Relaxed structures: In0.4375Ga0.5625As/Al0.3125Ga0.6875As0.625Sb0.375 on GaAs(001)

Each layer is strained to the substrate's lattice, and an alloy is one quasirandom cell.

A superlattice of the two layers (Al9As39Ga29In10Sb9), relaxed in r2SCAN:
96
Lattice="7.9917 0 0 0 7.9917 0 0 0 36.0577" pbc="T T T"
Ga 4.012 4.02 0.72
In 7.967 4.085 0.789
Ga 4.011 7.96 0.825
In 7.97 7.928 0.873
As 2.114 4.088 2.237
As 5.868 4.005 2.316
As 2.101 7.897 2.326
As 5.885 7.985 2.4
In 2.039 2.026 3.807
Ga 5.93 2.026 3.777
Ga 2.068 5.963 3.78
Ga 5.928 5.969 3.781
As 7.991 5.908 5.114
As 7.87 2.096 5.239
As 4.001 5.984 5.279
As 4.101 1.999 5.377
Ga 4.022 4.023 6.732
Ga 7.942 4.043 6.7
Ga 4.037 7.956 6.733
In 7.954 7.958 6.723
As 1.993 4 8.068
As 2.107 0.006 8.175
As 5.974 4.1 8.191
As 5.886 7.894 8.297
In 2.079 2.037 9.771
In 5.933 2.033 9.777
In 2.063 5.965 9.766
Ga 5.931 5.966 9.766
As 7.887 5.977 11.17
As 0.012 2.017 11.291
As 4.104 5.96 11.404
As 4.007 2.025 11.534
In 7.952 7.954 12.823
Ga 4.041 4.033 12.934
In 7.951 4.037 12.88
Ga 4.04 7.95 12.86
As 2.082 7.879 14.291
As 5.913 0.002 14.425
As 2.078 4.109 14.369
As 5.917 3.993 14.503
In 2.024 1.967 15.828
Ga 5.949 1.964 15.892
Ga 2.019 6.028 15.853
Ga 5.979 6.026 15.869
As 7.907 1.94 17.348
As 0.006 6.042 17.276
As 3.996 6.047 17.294
As 4.064 1.956 17.422
Ga 7.975 4.006 18.637
Ga 4.013 4.046 18.66
Ga 4.005 7.946 18.847
Al 7.978 7.972 18.835
Sb 1.999 3.998 20.245
Sb 5.994 4.033 20.282
As 5.991 7.946 20.295
As 1.999 7.96 20.272
Al 2.095 1.887 21.763
Al 5.898 1.895 21.757
Ga 1.99 6.058 21.828
Al 5.996 6.088 21.874
Sb 0 1.98 23.301
As 3.998 1.966 23.277
As 0.007 6.033 23.286
As 3.984 6.022 23.267
Ga 3.993 4.006 24.685
Al 3.991 7.982 24.721
Ga 0.004 4.109 24.786
Ga 0.006 7.897 24.833
As 2.027 4.037 26.174
As 5.966 4.037 26.171
As 2.031 7.959 26.178
As 5.963 7.954 26.17
Ga 1.993 1.992 27.534
Ga 6 1.989 27.533
Ga 5.914 6.01 27.649
Ga 2.081 6.01 27.65
Sb 3.994 1.974 29.147
As 3.997 6.049 29.138
Sb 0.003 1.942 29.182
Sb 0.002 6.028 29.209
Ga 3.996 4.12 30.564
Ga 0.002 3.976 30.748
Ga 3.992 7.897 30.741
Al 0.006 7.987 30.94
Sb 2.076 4.007 32.272
Sb 5.919 4.015 32.264
As 2.072 7.942 32.284
As 5.923 7.953 32.263
Al 2.197 1.874 33.769
Al 5.806 1.882 33.755
Al 5.954 6.091 33.84
Ga 2.05 6.062 33.864
Sb 0.003 1.971 35.131
As 7.98 6.047 35.165
As 4.005 1.946 35.41
As 4.021 6.035 35.357
